Relaxed crystal structures

BaTi2Se4 (P2/m), relaxed in PBEsol:
{"group": "P2/m", "cell": {"a": 6.166, "b": 3.735, "c": 7.872, "beta": 106.19}, "sites": [["Ti", "1a", 0, 0, 0], ["Ti", "1e", 0.5, 0.5, 0], ["Ba", "1f", 0, 0.5, 0.5], ["Se", "2m", 0.2744, 0, 0.8024], ["Se", "2n", 0.7609, 0.5, 0.8023]]}

BaTi3Se6 (P-31m), relaxed in PBEsol:
{"group": "P-31m", "cell": {"a": 6.14, "c": 7.925}, "sites": [["Ti", "1a", 0, 0, 0], ["Ti", "2c", "1/3", "2/3", 0], ["Ba", "1b", 0, 0, 0.5], ["Se", "6k", 0.3373, 0, 0.1935]]}
